Relaxed point defects in TaRu7 (P-6m2)

Each is one defect in a periodic cell, named by the atoms that it adds and removes. Nearby atoms may have rearranged, and its site needn't be the most stable one. Unless it was free, the lattice is the bulk crystal's, which may come from another functional.

Hf in place of one Ta atom (HfRu42Ta5), relaxed in r2SCAN:
48
Lattice="8.1999 4.7342 0 -8.1999 4.7342 0 2.7333 4.7342 8.6611" pbc="T T T"
Hf 0 0 0
Ru -4.125 2.382 0
Ru -1.352 2.4 0
Ru 1.352 2.4 0
Ru 4.125 2.382 0
Ru -5.445 4.705 0
Ru 0 4.705 0
Ta 2.733 4.734 0.004
Ru 5.445 4.705 0
Ru -1.403 7.098 0
Ru 1.403 7.098 0
Ru 0 3.147 2.162
Ru 2.737 3.115 2.168
Ru -4.134 5.545 2.168
Ru -1.331 5.541 2.168
Ru 1.329 5.541 2.168
Ru 4.134 5.547 2.168
Ru -6.779 5.554 2.192
Ru 6.779 5.555 2.192
Ru -0.001 7.828 2.192
Ru 5.464 7.85 2.168
Ru -2.725 7.895 2.162
Ru 2.725 7.895 2.162
Ru 1.337 2.384 4.331
Ta -2.733 4.734 4.331
Ru -0.003 4.702 4.324
Ta 2.733 4.734 4.339
Ru -4.07 7.115 4.324
Ru -1.396 7.115 4.337
Ru 1.396 7.118 4.331
Ru 4.074 7.12 4.324
Ru 6.86 7.12 4.337
Ru -2.733 9.434 4.331
Ru 2.736 9.436 4.337
Ta 0 9.468 4.322
Ru -1.333 5.545 6.493
Ru 1.312 5.554 6.469
Ru 4.154 5.555 6.469
Ru -0.004 7.849 6.493
Ru 5.469 7.85 6.493
Ru -2.742 7.895 6.499
Ru 2.734 7.881 6.499
Ru 8.208 7.895 6.499
Ru -1.401 10.281 6.493
Ru 1.404 10.275 6.493
Ru 4.064 10.276 6.493
Ru 2.734 12.562 6.469
Ta 0 9.468 8.657

Hf in place of one Ru atom (HfRu41Ta6), relaxed in r2SCAN:
48
Lattice="8.1999 4.7342 0 -8.1999 4.7342 0 2.7333 4.7342 8.6611" pbc="T T T"
Ta -0.003 0.023 0.019
Ta -2.712 4.725 0.019
Ta 2.715 4.72 0.019
Ru 2.798 3.105 2.166
Hf 0 3.156 2.165
Ru -6.756 5.493 2.165
Ru -4.122 5.536 2.165
Ru 4.122 5.536 2.165
Ru 6.756 5.493 2.166
Ru -1.355 5.605 2.166
Ru 1.355 5.605 2.165
Ru 5.402 7.839 2.165
Ru -2.733 7.89 2.157
Ru 0 7.865 2.165
Ru 2.733 7.89 2.173
Ta -2.715 4.72 4.312
Ta 2.712 4.725 4.312
Ru -4.067 7.11 4.336
Ru -1.39 7.126 4.336
Ru 1.386 7.127 4.344
Ru 4.068 7.105 4.344
Ru -2.743 9.436 4.336
Ru 2.746 9.439 4.344
Ta 0.003 9.491 4.312
Ru -0.007 4.744 4.39
Ru 6.828 7.091 4.39
Ru 1.378 11.836 4.39
Ru -1.351 5.548 6.511
Ru 1.344 5.536 6.496
Ru 4.129 5.525 6.481
Ru -2.733 7.89 6.496
Ru -0.013 7.864 6.481
Ru 2.733 7.89 6.519
Ru 5.467 7.865 6.496
Ru 8.2 7.89 6.472
Ru -1.396 10.259 6.511
Ru 1.389 10.27 6.496
Ru 4.084 10.282 6.481
Ru 2.746 12.599 6.511
Ru 1.355 7.102 8.601
Ru 4.105 7.091 8.601
Ru 8.188 9.439 8.647
Ru 2.74 9.478 8.601
Ru -1.335 11.84 8.647
Ru 1.347 11.861 8.647
Ru -2.724 9.436 8.656
Ru 6.8 11.844 8.656
Ru 4.124 11.86 8.656
